Relaxed structures from a DFT study of Ni on Sc's site in ScAl7N8 (Cm)

They can include metastable forms and reference structures, such as a clean host or a free molecule. Learned potentials proposed many of the starting structures, and made any amorphous part.

A periodic cell (Al28N32NiSc3, charge -3), relaxed in DD-RSH-CAM:
64
Lattice="-5.0116 6.3218 5.4805 5.0116 6.3218 -5.4805 -5.0257 6.3218 -5.484" pbc="T T T"
Al 0.012 11.057 -8.279
N -0.612 9.456 -7.455
Al -2.494 9.474 -7.343
Al -2.425 12.641 -7.316
N -0.517 12.64 -7.291
N -2.885 6.314 -5.462
N 1.91 6.323 -5.469
Al -4.994 9.361 -5.476
N -3.008 9.488 -5.469
Sc -0.038 9.455 -5.512
N 2.019 9.458 -5.488
N -2.892 12.641 -5.506
N -3.027 15.797 -5.461
Al -5.009 15.881 -5.454
Al -0.029 6.319 -5.429
Sc -4.987 12.629 -5.348
N -0.594 7.822 -4.462
Al -2.497 7.858 -4.544
Al 2.567 7.884 -4.544
N -5.653 10.88 -4.548
Al -2.46 11.084 -4.528
N -0.569 11.126 -4.506
Al -2.453 14.193 -4.519
N -5.654 14.381 -4.55
N -5.593 17.345 -4.523
N -5.643 7.988 -4.433
Al -4.976 11.124 -2.812
Al -4.971 14.146 -2.817
N -3.083 4.734 -2.713
Al 0.029 4.772 -2.714
N 1.948 4.758 -2.733
Al -4.998 7.918 -2.746
N -3.078 7.906 -2.71
Al 0.025 7.87 -2.707
N 1.935 7.886 -2.714
N -3.061 11.015 -2.719
Al 0.014 11.079 -2.714
N -3.053 14.254 -2.711
N -0.676 12.593 -1.993
N -0.61 6.32 -1.894
N -5.628 9.513 -1.932
Al -2.442 3.169 -1.821
N -0.538 3.183 -1.838
Al -2.491 6.317 -1.829
Al -7.509 9.486 -1.844
Al -2.438 9.472 -1.819
N -0.523 9.471 -1.827
Al -7.494 12.647 -1.782
N -5.585 12.641 -1.772
Al -2.505 12.627 -1.831
Ni 0.11 0.249 -0.181
Al -4.998 6.319 0.044
N -3.041 6.316 0.022
Sc -5.036 9.499 0.007
N -2.977 9.503 -0.009
Al -2.475 4.693 0.936
Al -2.476 7.938 0.933
Al -7.516 11.1 0.943
Al -2.402 11.09 0.911
N -5.574 7.821 1.007
N -5.613 11.145 1.018
N -3.065 7.89 2.742
N -3.083 4.745 2.757
Al -4.982 7.844 2.844

A periodic cell (Al28N32NiSc3, charge +3), relaxed in r2SCAN:
64
Lattice="-5.0116 6.3218 5.4805 5.0116 6.3218 -5.4805 -5.0257 6.3218 -5.484" pbc="T T T"
Al 0.056 11.106 -8.174
N -0.618 9.534 -7.45
Al -2.502 9.507 -7.336
Al -2.458 12.644 -7.281
N -0.53 12.644 -7.259
Ni -4.965 6.323 -5.467
N -3.129 6.323 -5.466
Al -0.006 6.322 -5.463
N 1.906 6.324 -5.455
Al -4.939 9.495 -5.511
N -3.013 9.499 -5.467
Sc -0.041 9.508 -5.471
N 2.064 9.454 -5.462
N -2.981 12.645 -5.464
Al -4.938 15.794 -5.511
N -3.012 15.791 -5.468
N -5.538 7.819 -4.599
Al 2.49 7.869 -4.555
N -5.538 17.47 -4.599
N -0.639 7.801 -4.514
Al -2.503 7.944 -4.5
N -5.591 10.904 -4.484
Al -2.473 11.103 -4.51
Al -2.474 14.187 -4.509
N -5.592 14.385 -4.484
N -0.582 11.182 -4.412
N -3.077 4.733 -2.708
Al 0.025 4.777 -2.745
N 1.953 4.767 -2.742
Al -4.955 7.861 -2.693
N -3.076 7.913 -2.708
Al 0.025 7.868 -2.745
N 1.953 7.878 -2.741
Al -4.981 11.03 -2.721
Al 0.074 11.024 -2.683
N -3.06 11.066 -2.691
N -3.06 14.222 -2.69
Al -4.981 14.26 -2.722
N -5.628 9.433 -1.97
N -0.607 6.323 -1.925
Al -7.512 9.461 -1.857
Al -7.484 12.645 -1.882
Al -2.437 3.162 -1.808
N -0.517 3.182 -1.82
Al -2.487 6.323 -1.82
Al -2.437 9.484 -1.807
N -0.516 9.463 -1.82
N -5.581 12.645 -1.819
Al -2.565 12.644 -1.773
N -0.548 12.645 -1.7
N -2.996 6.322 0.042
Sc -0.03 6.323 0.024
Sc -5.052 9.46 0.009
N -2.948 9.513 0.019
Al -4.951 6.324 0.074
Al -2.523 11.1 0.924
Al -2.455 4.703 0.955
Al -2.456 7.941 0.955
Al -7.515 11.022 0.981
N -5.651 11.166 0.967
N -5.594 7.786 1.068
N -3.059 4.743 2.773
Al -4.937 7.944 2.797
N -3.059 7.903 2.773
